Relaxed surfaces of Sr3Mg6Si3Sn2 (P63/m)

Miller indices refer to the conventional cell with roughly a = 7.7 Å, c = 14.0 Å. A slab's termination, or an adsorbate's site, needn't be the most stable one. Unless it was free, the lattice is the bulk crystal's, which may come from another functional.

A (11-20) slab (36 Mg, 18 Si, 12 Sn and 18 Sr atoms), relaxed in r2SCAN with the first 32 atoms held:
84
Lattice="13.2578 0 0 0 13.9349 0 0 0 26.8283" pbc="T T F"
Mg 11.2 1.086 11.474
Mg 11.2 5.881 11.474
Mg 8.686 8.054 11.527
Mg 8.686 12.849 11.527
Sr 0.501 3.484 11.806
Sr 8.3 3.484 11.871
Mg 0.605 8.054 12.312
Mg 0.605 12.849 12.312
Mg 3.966 8.054 12.576
Mg 3.966 12.849 12.576
Sr 4.457 3.484 12.738
Sn 2.21 1.084 13.414
Si 6.629 1.202 13.414
Si 11.048 3.484 13.414
Si 6.629 5.766 13.414
Sn 2.21 5.883 13.414
Sn 11.048 8.052 13.414
Si 6.629 8.169 13.414
Si 2.21 10.451 13.414
Si 6.629 12.733 13.414
Sn 11.048 12.85 13.414
Sr 8.801 10.451 14.09
Mg 9.292 1.086 14.253
Mg 9.292 5.881 14.253
Mg 12.652 1.086 14.516
Mg 12.652 5.881 14.516
Sr 4.957 10.451 14.957
Sr 12.757 10.451 15.022
Mg 4.571 1.086 15.301
Mg 4.571 5.881 15.301
Mg 2.058 8.054 15.354
Mg 2.058 12.849 15.354
Sr 6.93 3.484 8.045
Sr 1.93 3.484 8.067
Mg 1.876 7.405 8.297
Mg 1.876 13.498 8.297
Sr 11.199 3.484 8.76
Mg 7.233 8.284 8.805
Mg 7.233 12.618 8.805
Mg 10.457 8.226 8.933
Mg 10.457 12.677 8.933
Sn 8.816 1.072 9.408
Sn 8.816 5.895 9.408
Si 0.223 1.286 9.514
Si 0.223 5.682 9.514
Sn 4.399 8.052 9.47
Sn 4.399 12.85 9.47
Si 8.812 10.451 9.647
Si 13.048 8.091 9.665
Si 13.048 12.811 9.665
Si 4.501 3.484 9.767
Sr 2.083 10.451 10.05
Mg 2.919 1.261 10.513
Mg 2.919 5.706 10.513
Mg 6.004 1.085 10.669
Mg 6.004 5.883 10.669
Sr 11.656 10.451 11.131
Sr 5.98 10.451 11.19
Sr 7.278 3.484 15.639
Sr 1.602 3.484 15.698
Mg 7.253 8.052 16.159
Mg 7.253 12.85 16.159
Mg 10.339 8.229 16.315
Mg 10.339 12.674 16.315
Sr 11.174 3.484 16.778
Si 8.757 10.451 17.062
Si 0.21 1.124 17.163
Si 4.446 3.484 17.181
Si 0.21 5.844 17.163
Si 13.035 8.253 17.314
Si 13.035 12.649 17.314
Sn 8.859 1.085 17.358
Sn 8.859 5.883 17.358
Sn 4.442 8.04 17.42
Sn 4.442 12.863 17.42
Mg 2.8 1.258 17.895
Mg 2.8 5.709 17.895
Mg 6.025 1.317 18.023
Mg 6.025 5.651 18.023
Sr 2.059 10.451 18.069
Mg 11.382 0.437 18.531
Mg 11.382 6.53 18.531
Sr 6.328 10.451 18.783
Sr 11.328 10.451 18.761

A (11-20) slab (36 Mg, 18 Si, 12 Sn and 18 Sr atoms), relaxed in r2SCAN with the first 34 atoms held:
84
Lattice="13.2578 0 0 0 13.9349 0 0 0 26.6028" pbc="T T F"
Sr 6.128 10.451 11.248
Sr 11.586 10.451 11.183
Mg 11.2 1.086 11.527
Mg 11.2 5.881 11.527
Mg 8.686 8.054 11.581
Mg 8.686 12.849 11.581
Sr 0.501 3.484 11.859
Sr 8.3 3.484 11.924
Mg 0.605 8.054 12.366
Mg 0.605 12.849 12.366
Mg 3.966 8.054 12.629
Mg 3.966 12.849 12.629
Sr 4.457 3.484 12.791
Sn 2.21 1.084 13.467
Si 6.629 1.202 13.467
Si 11.048 3.484 13.467
Si 6.629 5.766 13.467
Sn 2.21 5.883 13.467
Sn 11.048 8.052 13.467
Si 6.629 8.169 13.467
Si 2.21 10.451 13.467
Si 6.629 12.733 13.467
Sn 11.048 12.85 13.467
Sr 8.801 10.451 14.143
Mg 9.292 1.086 14.306
Mg 9.292 5.881 14.306
Mg 12.652 1.086 14.569
Mg 12.652 5.881 14.569
Sr 4.957 10.451 15.011
Sr 12.757 10.451 15.076
Mg 4.571 1.086 15.354
Mg 4.571 5.881 15.354
Mg 2.058 8.054 15.408
Mg 2.058 12.849 15.408
Mg 4.285 1.244 7.962
Sr 1.688 3.484 7.95
Sr 7.118 3.484 8.003
Mg 4.285 5.724 7.962
Mg 1.772 7.257 8.063
Mg 1.772 13.646 8.063
Mg 7.248 8.267 8.827
Mg 7.248 12.635 8.827
Sr 11.146 3.484 8.893
Mg 10.496 8.202 8.953
Mg 10.496 12.7 8.953
Sn 8.823 1.057 9.467
Sn 8.823 5.91 9.467
Si 0.099 1.276 9.606
Si 4.517 3.484 9.62
Si 0.099 5.691 9.606
Sn 4.386 8.109 9.55
Si 8.828 10.451 9.605
Sn 4.386 12.794 9.55
Si 13.104 8.1 9.655
Si 13.104 12.802 9.655
Sr 2.06 10.451 10.04
Mg 2.745 1.163 10.574
Mg 2.745 5.804 10.574
Mg 6.045 0.992 10.769
Mg 6.045 5.976 10.769
Sr 7.305 3.484 15.653
Sr 1.604 3.484 15.817
Mg 7.33 7.973 16.173
Mg 7.33 12.93 16.173
Mg 10.53 8.048 16.519
Mg 10.53 12.854 16.519
Sr 11.186 3.484 17.017
Si 0.407 0.947 17.082
Si 0.407 6.021 17.082
Si 8.985 10.451 17.126
Si 4.482 3.484 17.198
Si 13.208 8.271 17.323
Si 13.208 12.631 17.323
Sn 8.896 1.105 17.369
Sn 8.896 5.862 17.369
Sn 4.542 8.052 17.436
Sn 4.542 12.851 17.436
Mg 2.931 1.242 17.937
Mg 2.931 5.726 17.937
Mg 6.123 1.327 18.024
Mg 6.123 5.641 18.024
Sr 2.22 10.451 18.128
Sr 6.492 10.451 18.778
Sr 11.511 10.451 18.804

A (10-12) slab (36 Mg, 18 Si, 12 Sn and 18 Sr atoms), relaxed in r2SCAN with the first 36 atoms held:
84
Lattice="7.6544 0 0 0 19.2341 0 0 0 30.0084" pbc="T T F"
Sr 6.046 8.396 11.978
Mg 4.666 11.623 12.064
Mg 5.714 4.895 12.179
Sn 3.827 14.406 12.288
Sn 0 11.312 12.394
Mg 5.767 1.589 12.503
Mg 6.816 14.095 12.617
Sr 5.435 17.322 12.703
Mg 2.725 0.588 13.555
Mg 0.838 3.58 13.561
Sr 1.543 16.515 13.552
Si 0 0.087 13.913
Sn 3.827 3.266 13.889
Si 0 6.527 13.941
Sr 3.151 6.553 13.914
Si 3.827 9.704 13.913
Mg 1.94 12.78 14
Mg 1.102 9.37 14.432
Mg 6.553 11.779 15.052
Mg 5.714 8.369 15.484
Si 0 14.621 15.542
Si 0 1.828 15.57
Si 3.827 11.445 15.57
Sr 4.503 14.596 15.57
Sn 3.827 17.883 15.595
Mg 4.929 1.327 15.929
Sr 6.111 4.633 15.932
Mg 6.816 17.569 15.922
Sr 2.219 3.826 16.78
Mg 0.838 7.054 16.867
Mg 1.887 0.326 16.981
Sn 0 9.837 17.09
Sn 3.827 6.743 17.196
Mg 1.94 16.254 17.305
Mg 2.989 9.526 17.42
Sr 1.608 12.753 17.506
Mg 1.998 6.192 8.324
Sr 5.203 1.937 8.792
Mg 4.71 8.462 8.886
Sr 7.109 11.129 8.906
Sn 7.579 7.862 8.959
Si 3.788 4.547 9.053
Mg 6.237 5.406 9.159
Si 4.048 11.061 9.432
Mg 4.894 13.716 9.535
Mg 4.943 17.038 9.507
Si 7.621 14.029 9.828
Mg 2.353 15.612 9.981
Mg 2.149 12.595 10.641
Sn 7.615 3.198 10.7
Si 3.796 6.396 10.666
Si 7.478 16.163 10.715
Sr 0.786 19.166 10.717
Si 3.929 0.149 10.92
Mg 2.894 2.924 11.042
Sr 2.253 9.139 11.099
Mg 0.961 5.919 11.262
Mg 6.674 15.213 18.248
Sr 5.418 11.96 18.391
Mg 4.655 18.287 18.402
Si 3.744 1.727 18.628
Sr 6.964 1.973 18.695
Sn 0.029 17.883 18.733
Si 0.095 5.157 18.758
Mg 5.628 8.378 18.754
Si 3.851 14.751 18.875
Mg 5.102 5.289 19.365
Mg 2.366 6.801 19.876
Si 3.692 10.006 20.088
Mg 1.439 15.695 20.337
Mg 1.81 3.612 20.447
Si 7.346 6.934 20.385
Sr 0.658 9.91 20.43
Si 3.888 16.615 20.501
Mg 2.95 12.589 20.642
Sn 0.099 13.232 20.551
Sr 2.235 0.063 20.798
Mg 4.761 2.631 21.096
Mg 5.474 14.643 21.121
Sr 6.206 18.325 21.667
Mg 6.721 4.798 21.913
Sn 3.711 5.119 21.975
Sn 7.481 2.062 22.104
Sr 4.938 8.023 22.124

A (0001) slab (12 Mg, 6 Si, 4 Sn and 6 Sr atoms), relaxed in r2SCAN with the first 9 atoms held:
28
Lattice="7.6544 0 0 -3.8272 6.6289 0 0 0 27.0532" pbc="T T F"
Sr 2.219 0.501 12.386
Sr 6.111 1.671 12.386
Si 0 4.419 12.386
Sr 3.151 4.457 12.386
Si 0 0 14.667
Sn 3.827 2.21 14.785
Mg 0.838 2.663 14.783
Mg -1.94 4.571 14.783
Mg 1.102 6.024 14.783
Si 0 0 7.708
Sn 0 4.419 7.734
Mg 2.537 0.342 8.057
Mg 6.09 2.026 8.057
Mg 2.855 4.261 8.057
Sn 3.827 2.21 9.879
Mg 0.853 2.702 9.977
Mg -1.914 4.539 9.977
Mg 1.06 6.017 9.977
Si 0 0 10.119
Mg 2.706 0.576 16.91
Mg 5.802 2.056 16.91
Mg 2.973 3.997 16.91
Sn 0 4.419 17.028
Si 0 0 17.122
Si 3.827 2.21 18.904
Sr 0.825 2.157 19.318
Sr -2.372 4.836 19.318
Sr 1.547 6.265 19.318

A (11-22) slab (48 Mg, 24 Si, 16 Sn and 24 Sr atoms), relaxed in r2SCAN with the first 48 atoms held:
112
Lattice="13.2578 0 0 0 15.8988 0 0 0 29.3173" pbc="T T F"
Si 0 7.475 12.153
Sn 4.419 7.578 12.21
Si 6.629 15.424 12.153
Sn 2.21 15.527 12.21
Mg 0.605 2.062 12.289
Sr 11.586 4.732 12.407
Mg 3.966 1.935 12.52
Sr 6.128 4.701 12.464
Mg 9.292 15.122 12.944
Sr 7.13 12.356 12.999
Sr 1.671 12.325 13.056
Mg 12.652 14.995 13.175
Sn 11.048 1.53 13.254
Si 6.629 1.633 13.31
Sn 8.839 9.479 13.254
Si 0 9.582 13.31
Sr 11.086 11.907 13.816
Mg 8.686 6.642 13.909
Mg 4.571 14.617 13.863
Mg 2.663 9.077 13.989
Mg 6.024 8.95 14.22
Si 2.21 3.632 14.409
Si 4.419 11.582 14.409
Mg 0.605 6.264 14.597
Mg 3.966 6.138 14.828
Mg 11.2 8.572 14.908
Mg 2.058 0.597 14.955
Sr 8.801 3.307 15.001
Si 6.629 5.632 15.507
Si 0 13.582 15.507
Mg 7.234 0.219 15.643
Sn 11.048 5.735 15.564
Sn 8.839 13.685 15.564
Sr 4.957 2.89 15.761
Sr 12.757 2.858 15.818
Mg 10.595 0.092 15.874
Mg 2.663 13.28 16.298
Sr 0.501 10.514 16.354
Sr 8.3 10.482 16.411
Mg 6.024 13.153 16.529
Sn 2.21 7.636 16.608
Sn 4.419 15.586 16.608
Si 6.629 7.739 16.665
Si 0 15.689 16.665
Sr 4.457 10.065 17.171
Mg 11.2 12.775 17.217
Mg 2.058 4.8 17.264
Mg 9.292 7.234 17.344
Si 2.185 7.332 8.16
Sr 8.697 7.697 8.201
Mg 0.628 9.535 8.15
Mg 3.715 9.541 8.246
Mg 2.226 4.654 8.362
Sn 8.813 1.389 8.755
Sn 11.145 9.553 8.76
Mg 11.066 2.957 9.005
Si 6.258 9.487 9.045
Si 13.187 1.28 9.072
Sr 12.6 6.518 9.115
Sr 5.06 6.663 9.079
Mg 7.736 3.944 9.35
Sr 0.359 14.174 9.493
Sr 8.443 14.15 9.557
Sn 4.531 3.443 9.725
Mg 2.418 1.522 9.77
Sn 2.167 11.396 9.806
Si 0.229 3.524 9.911
Si 6.771 11.57 9.963
Mg 6.259 1.273 10.15
Sr 4.469 13.799 10.302
Mg 11.122 0.294 10.524
Mg 9.41 10.985 10.545
Mg 2.025 8.499 10.689
Mg 12.648 10.824 10.831
Si 8.786 5.883 10.906
Mg 4.627 10.354 11.232
Si 11.064 13.524 11.24
Mg 7.204 8.173 11.304
Mg 10.638 8.112 11.37
Mg 8.756 2.113 11.632
Sr 2.215 5.201 11.668
Si 8.799 1.766 17.749
Mg 12.805 6.68 17.66
Mg 10.5 4.248 18.04
Mg 7.199 4.467 17.964
Si 10.97 9.691 17.959
Mg 4.583 6.721 18.136
Mg 8.864 14.83 18.336
Sr 2.154 1.471 18.437
Mg 0.379 13.959 18.646
Si 13.169 3.836 18.771
Sn 4.448 3.825 19.038
Si 6.593 11.598 19.03
Sn 2.149 11.759 19.118
Mg 4.064 13.814 19.094
Sr 6.136 0.948 19.265
Sr 11.61 1.018 19.272
Si 6.625 13.876 19.431
Mg 9.307 11.653 19.494
Sr 7.232 8.654 19.665
Mg 12.436 11.345 19.659
Sr 1.63 8.574 19.783
Sn 8.852 5.787 20.036
Sn 11.058 13.793 20.063
Si 0.18 5.815 20.19
Mg 9.016 2.92 20.307
Mg 4.485 10.552 20.503
Mg 2.837 5.628 20.594
Sr 11.155 7.93 20.589
Mg 5.995 5.646 20.682
Si 4.442 7.826 20.693
Mg 11.482 4.244 20.983

A (11-23) slab (48 Mg, 24 Si, 16 Sn and 24 Sr atoms), relaxed in r2SCAN with the first 56 atoms held:
112
Lattice="13.2578 0 0 6.6289 18.0557 0 0 0 25.8357" pbc="T T F"
Si 6.629 2.016 10.677
Mg 8.686 4.982 10.675
Si 8.839 8.066 10.703
Sn 15.467 14.025 10.654
Si 6.629 14.116 10.728
Sn 2.21 2.107 10.751
Mg 15.315 11.116 10.771
Sr 13.758 16.9 10.938
Sr 8.3 16.858 10.989
Sr 15.43 7.636 11.224
Mg 13.863 4.483 11.281
Mg 9.292 13.493 11.302
Mg 9.292 1.572 11.397
Mg 7.234 10.617 11.377
Mg 3.966 4.315 11.485
Mg 12.652 13.326 11.505
Mg 12.652 1.405 11.601
Mg 10.595 10.45 11.58
Sr 17.715 16.307 11.658
Sr 6.128 7.043 11.944
Sr 11.586 7.085 11.893
Sn 11.048 3.781 12.131
Mg 17.829 12.827 12.111
Mg 4.571 0.905 12.207
Si 6.629 3.871 12.205
Si 13.258 9.827 12.154
Sn 4.419 9.918 12.228
Si 11.048 15.877 12.179
Mg 2.058 2.548 13.629
Sn 8.839 11.592 13.607
Si 6.629 17.638 13.63
Si 2.21 5.632 13.656
Mg 8.686 8.683 13.725
Si 13.258 11.682 13.682
Sn 15.467 17.729 13.705
Sr 14.929 14.425 13.942
Sr 7.13 14.466 13.892
Mg 7.234 2.049 14.235
Sr 8.801 5.202 14.178
Mg 13.863 8.183 14.331
Mg 15.921 11.06 14.256
Mg 10.595 1.881 14.438
Mg 9.292 17.194 14.351
Mg 3.966 8.016 14.534
Mg 6.024 10.892 14.459
Sr 11.086 13.873 14.611
Mg 12.652 17.027 14.554
Sr 4.957 4.651 14.847
Sr 12.757 4.61 14.897
Sn 4.419 1.347 15.084
Si 6.629 7.393 15.107
Mg 11.2 10.393 15.065
Si 17.677 13.443 15.133
Si 13.258 1.438 15.159
Sn 11.048 7.484 15.182
Mg 17.829 16.527 15.16
Sn 8.709 16.548 7.586
Sn 8.809 4.474 7.712
Mg 15.389 7.912 7.812
Sr 8.348 1.161 7.894
Sr 13.657 1.316 7.862
Si 13.471 16.378 7.869
Si 15.435 10.696 8.074
Sr 8.776 10.253 8.281
Mg 13.783 13.337 8.341
Mg 8.434 13.853 8.342
Si 13.306 4.353 8.381
Mg 16.003 15.953 8.485
Sr 4.5 0.588 8.558
Mg 2.627 4.242 8.61
Mg 10.565 6.543 8.603
Mg 7.413 6.814 8.576
Mg 17.14 12.743 8.622
Mg 6.033 15.939 8.606
Mg 11.172 15.263 8.715
Sr 4.931 9.624 8.897
Mg 6.218 4.057 9.033
Sn 4.456 6.349 8.983
Sr 12.731 9.658 8.978
Si 13.26 6.567 9.056
Mg 11.024 3.188 9.199
Si 6.497 12.258 9.2
Sn 10.997 12.403 9.183
Si 11.039 0.275 9.334
Si 8.847 3.179 16.502
Mg 8.863 0.266 16.637
Si 6.761 9.252 16.636
Sn 15.519 9.106 16.653
Si 13.256 14.942 16.78
Mg 7.04 17.452 16.803
Sr 8.327 11.885 16.939
Sr 13.785 11.852 16.858
Sn 8.801 15.161 16.853
Mg 15.344 6.247 17.12
Mg 7.224 5.57 17.23
Mg 9.376 8.766 17.214
Mg 15.95 14.966 17.233
Mg 10.631 17.267 17.226
Sr 2.129 2.865 17.278
Mg 5.845 14.695 17.26
Mg 10.513 5.556 17.351
Mg 4.824 7.656 17.493
Mg 12.733 8.172 17.495
Si 13.21 17.156 17.455
Sr 4.482 11.256 17.555
Si 11.081 10.813 17.762
Sr 11.539 2.293 17.942
Sr 6.229 2.138 17.974
Si 13.045 5.131 17.967
Mg 11.127 13.597 18.024
Sn 17.706 17.035 18.124
Sn 4.549 4.962 18.25

A (20-23) slab (48 Mg, 24 Si, 16 Sn and 24 Sr atoms), relaxed in r2SCAN with the first 42 atoms held:
112
Lattice="7.6544 0 0 3.8272 34.2376 0 0 0 27.0107" pbc="T T F"
Mg 2.989 1.159 11.543
Sn 7.654 9.659 11.622
Mg 2.725 18.251 11.58
Mg 2.989 24.106 11.63
Mg 6.553 6.96 11.667
Si 3.827 21.134 11.667
Sr 8.33 21.112 11.697
Sr 6.046 29.663 11.709
Sn 7.654 32.609 11.711
Sr 5.37 3.686 12.128
Si 3.827 6.514 12.093
Si 7.654 17.993 12.14
Mg 5.714 26.226 12.399
Mg 1.887 14.936 12.486
Mg 5.767 0.05 13.096
Mg 5.767 22.997 13.183
Si 3.827 31.23 13.442
Si 3.827 8.471 13.489
Sr 2.284 11.3 13.454
Mg 1.102 8.025 13.915
Sn 3.827 16.614 13.871
Sr 5.435 19.56 13.873
Sr 3.151 28.111 13.885
Si 7.654 28.089 13.915
Sn 7.654 5.327 13.96
Mg 4.666 13.827 14.04
Mg 8.493 25.117 13.952
Mg 8.756 30.973 14.002
Mg 6.816 16.352 14.241
Mg 2.989 5.062 14.328
Sn 3.827 24.853 14.32
Mg 6.553 33.444 14.278
Sr 0.676 2.068 14.395
Si 3.827 2.09 14.365
Sr 6.046 10.619 14.407
Sn 7.654 13.565 14.409
Mg 2.725 22.154 14.365
Sr 9.197 18.88 14.826
Si 7.654 21.708 14.791
Si 3.827 33.187 14.838
Mg 5.714 7.182 15.097
Mg 5.714 30.129 15.184
Mg 1.071 3.723 8.161
Sn 7.692 20.564 8.343
Sr 9.025 23.585 8.35
Sr 7.116 31.998 8.297
Sn 3.894 9.19 8.429
Mg 9.888 27.309 8.373
Mg 1.069 0.422 8.578
Mg 4.724 29.376 8.58
Si 3.785 0.756 8.743
Mg 6.145 2.35 8.762
Sr 4.521 5.926 8.8
Sn 7.56 28.695 8.8
Mg 6.73 8.592 8.95
Sn 3.802 17.507 8.927
Si 4.057 31.973 8.858
Sr 2.362 14.669 9.026
Mg 2.803 20.145 9.145
Si 7.685 6.085 9.211
Mg 8.443 17.918 9.192
Si 3.735 25.389 9.307
Mg 6.182 26.317 9.329
Si 3.594 2.964 9.411
Sr 5.348 22.692 9.392
Mg 9.784 33.677 9.818
Mg 2.519 11.053 9.985
Mg 1.97 7.812 10.29
Mg 5.734 19.171 10.311
Si 3.795 27.462 10.654
Sr 9.898 30.299 10.723
Si 7.632 15.955 10.812
Sr 6.799 12.902 11.107
Sn 7.64 1.406 11.21
Mg 4.741 9.458 11.195
Mg 4.94 15.898 11.167
Sr 1.589 4.462 11.288
Sn 7.604 24.366 11.251
Mg 8.61 27.116 11.317
Si 3.691 13.171 11.427
Mg 4.725 32.858 11.388
Mg 9.346 15.548 15.756
Mg 5.856 4.069 15.915
Si 3.994 12.015 16.245
Mg 5.285 22.891 16.243
Si 7.734 23.782 16.195
Sr 6.093 26.498 16.169
Mg 8.622 29.025 16.438
Mg 10.605 31.236 16.438
Si 7.507 8.803 16.534
Sr 5.352 0.418 16.607
Mg 0.894 6.161 16.617
Sr 3.045 9.066 16.647
Sn 7.663 31.73 16.614
Si 3.827 14.241 16.834
Si 7.419 17.238 16.767
Sn 3.873 20.551 16.779
Mg 1.453 12.652 16.867
Mg 6.541 14.562 17.008
Mg 6.716 19.834 17.009
Mg 2.642 3.077 17.073
Sn 3.79 5.804 17.161
Mg 9.126 21.829 17.236
Sr 10.081 25.568 17.229
Sr 4.33 17.244 17.263
Sn 3.749 28.632 17.251
Si 7.612 2.358 17.545
Mg 6.517 11.282 17.574
Sr 5.317 33.83 17.617
Si 7.42 4.484 18.405
Mg 5.082 3.391 18.793
Sr 6.236 7.157 18.839

A (10-13) slab (36 Mg, 18 Si, 12 Sn and 18 Sr atoms), relaxed in r2SCAN with the first 35 atoms held:
84
Lattice="7.6544 0 0 3.8272 24.283 0 0 0 27.9647" pbc="T T F"
Sr 2.284 5.936 11.664
Sr 5.37 18.054 11.68
Mg 5.714 1.506 11.84
Mg 1.887 9.687 11.963
Mg 2.725 13.114 12.214
Sr 6.046 4.977 12.336
Mg 6.553 21.295 12.337
Si 3.827 20.732 12.59
Si 7.654 12.685 12.657
Mg 4.666 24.226 12.936
Mg 4.666 8.124 13.059
Sn 7.654 23.854 13.194
Sn 7.654 7.753 13.32
Si 3.827 15.804 13.257
Sr 8.33 15.773 13.279
Sn 3.827 10.808 13.828
Sr 3.151 2.788 13.87
Si 7.654 2.757 13.891
Sn 7.654 18.99 13.954
Mg 6.816 10.437 14.09
Mg 2.989 18.618 14.213
Si 3.827 5.876 14.492
Si 3.827 22.112 14.559
Sr 5.435 13.584 14.813
Mg 8.756 21.55 14.811
Mg 1.102 5.447 14.934
Mg 1.94 8.875 15.185
Mg 5.767 17.055 15.308
Sr 6.111 0.507 15.468
Sr 9.197 12.625 15.484
Mg 5.714 20.36 15.644
Mg 5.714 4.258 15.768
Mg 6.553 7.685 16.018
Mg 2.725 15.866 16.141
Sr 6.046 23.831 16.14
Sr 8.976 23.61 7.972
Mg 1.973 3.625 8.287
Si 3.78 1.888 8.679
Sr 2.536 10.503 8.712
Mg 6.227 2.694 8.987
Sn 7.581 5.142 9.28
Mg 4.679 5.725 9.322
Sn 3.868 13.275 9.465
Sr 4.659 21.416 9.505
Mg 8.513 13.576 9.745
Si 7.662 21.633 9.817
Sn 7.666 16.281 9.888
Sn 7.608 0.227 10.042
Sr 6.972 8.317 10.067
Si 3.914 8.242 10.372
Mg 6.722 24.22 10.373
Mg 2.836 15.698 10.517
Si 3.803 3.319 10.673
Si 7.753 11.234 10.692
Sr 9.066 19.118 10.888
Mg 0.986 2.746 11.127
Mg 5.078 11.069 11.118
Mg 5.789 14.41 11.306
Mg 9.639 22.544 11.508
Si 3.851 7.365 16.437
Si 7.651 15.219 16.509
Mg 0.863 2.759 16.817
Si 7.598 10.288 16.812
Mg 8.607 18.706 16.812
Sr 4.533 10.307 17.061
Sn 3.877 18.417 17.118
Sn 3.859 2.4 17.155
Mg 2.931 5.102 17.363
Si 7.6 21.302 17.427
Sn 7.656 5.405 17.734
Sr 10.734 21.646 17.73
Mg 6.805 12.855 17.874
Sn 3.897 13.44 17.92
Mg 5.257 15.904 18.16
Si 0.214 0.42 18.327
Sr 1.422 8.186 18.494
Si 7.732 16.696 18.461
Mg 5.607 3.865 18.858
Mg 9.482 14.909 18.955
Mg 5.389 0.842 19.247
Sr 6.278 19.186 19.228
Mg 7.032 23.014 19.336
Mg 2.458 1.595 19.592
Si 7.657 2.408 19.647

A (12-33) slab (60 Mg, 30 Si, 20 Sn and 30 Sr atoms), relaxed in r2SCAN with the first 56 atoms held:
140
Lattice="15.8988 0 0 -1.8426 20.1676 0 0 0 27.3987" pbc="T T F"
Sr 14.199 1.225 12.063
Sr 5.15 12.983 12.11
Si 7.475 15.209 12.248
Sr 4.732 16.899 12.22
Si 3.475 1.77 12.287
Mg 10.919 5.794 12.297
Mg 10.415 10.601 12.418
Mg -0.777 19.251 12.368
Mg 0.561 3.891 12.489
Mg 2.062 14.634 12.483
Si 5.475 6.311 12.635
Mg 8.107 7.924 12.554
Sn 9.479 19.749 12.598
Sn -0.371 13.039 12.671
Si 13.424 4.132 13.002
Sn 7.578 10.86 13.039
Sn 1.53 17.571 12.966
Mg 10.793 2.518 13.083
Mg 2.439 6.551 13.148
Mg -0.903 15.975 13.155
Mg 6.642 20.008 13.22
Mg 7.98 4.648 13.341
Mg 1.935 11.359 13.269
Si -0.474 8.672 13.351
Sr 12.325 13.711 13.417
Si 9.582 15.401 13.389
Sr 11.907 17.627 13.527
Sr 4.701 9.217 13.574
Sr 12.356 8.319 14.268
Sr 3.307 20.077 14.315
Sr 4.732 3.826 14.426
Si 7.475 2.136 14.453
Si 1.633 8.865 14.492
Mg 9.077 12.888 14.502
Mg 15.122 6.178 14.573
Mg 8.572 17.696 14.623
Mg 2.062 1.561 14.688
Mg 14.617 10.985 14.694
Sn 9.479 6.676 14.804
Si 3.632 13.405 14.84
Mg 6.264 15.018 14.759
Sn 13.685 20.134 14.876
Sn 1.53 4.497 15.171
Si 11.582 11.226 15.208
Sn 5.735 17.955 15.244
Mg 8.95 9.613 15.288
Mg 14.995 2.902 15.36
Mg 6.642 6.935 15.425
Mg 0.597 13.646 15.353
Mg 6.138 11.743 15.546
Mg 0.092 18.453 15.474
Sr 12.325 0.638 15.622
Si 9.582 2.328 15.594
Si 13.582 15.767 15.556
Sr 11.907 4.554 15.732
Sr 2.858 16.312 15.779
Sr 7.535 19.092 7.62
Sr 8.675 2.968 7.761
Sn 1.426 19.012 8.172
Si 11.274 1.319 8.284
Mg 5.8 0.357 8.398
Sn 5.369 3.314 8.356
Mg 9.619 13.973 8.433
Sn 9.585 16.835 8.529
Si 7.432 12.411 8.683
Si 13.533 1.38 8.842
Mg 4.713 12.504 8.831
Sr 0.01 3.451 8.91
Sr 14.098 19.467 8.948
Mg 3.594 17.429 9.013
Mg 3.177 1.625 9.145
Mg 9.614 10.818 9.096
Sr 6.617 15.374 9.14
Mg 10.935 6.259 9.292
Si 1.385 14.689 9.535
Sr 14.244 14.397 9.724
Mg 10.483 19.295 9.747
Sr 7.103 5.857 9.848
Mg 12.23 3.553 9.892
Si 3.66 14.811 9.914
Sr 6.649 9.782 9.984
Si 9.342 8.281 10.063
Si 5.647 19.241 10.243
Mg 1.316 12.219 10.291
Sn 11.419 12.686 10.313
Mg 0.441 17.065 10.27
Sn 1.46 5.97 10.434
Mg 9.773 0.798 10.508
Mg 3.88 7.419 10.606
Sn 3.45 10.394 10.584
Sn 9.41 3.766 10.844
Mg 10.948 15.73 10.805
Mg 3.806 4.228 10.858
Mg 2.287 19.588 10.966
Si 1.334 1.561 11.147
Sr 14.157 6.529 11.123
Si 13.637 17.129 11.067
Mg 8.121 17.652 11.089
Si 11.477 8.226 11.197
Sr 13.756 10.503 11.156
Mg 8.548 12.992 11.174
Sr 6.526 2.09 11.333
Mg 1.239 8.74 11.328
Si -0.136 15.992 16.124
Mg -0.109 8.865 16.498
Sr 10.546 15.387 16.472
Mg 13.43 13.191 16.595
Mg 8.649 4.626 16.743
Sr 3.286 6.988 16.706
Si 5.574 9.288 16.652
Si 3.407 0.161 16.784
Sr 2.853 10.98 16.782
Mg 7.214 19.955 16.844
Mg 12.644 18.109 16.859
Mg 6.775 2.146 16.99
Sn 7.671 13.804 17.132
Si 9.73 18.308 17.157
Sn 13.687 7.146 17.257
Mg 13.174 10.16 17.315
Mg 7.468 16.767 17.32
Sn -0.276 11.64 17.43
Mg 4.818 13.706 17.402
Sn 5.738 4.89 17.543
Mg 0.91 0.229 17.57
Mg -0.307 5.04 17.589
Si 13.546 2.879 17.82
Si 7.724 9.267 17.797
Sr 10.483 7.793 17.852
Mg 3.86 19.62 17.868
Sr 9.852 11.611 17.981
Sr 3.015 2.945 18.107
Si -0.08 2.546 18.386
Mg 6.168 11.298 18.481
Mg 14.064 0.356 18.617
Sr 10.562 2.107 18.796
Mg 7.537 6.733 18.786
Mg 12.44 5.11 19.006
Si 9.764 5.155 19.199
Sn 7.667 0.683 19.344
Mg 7.587 3.587 19.515
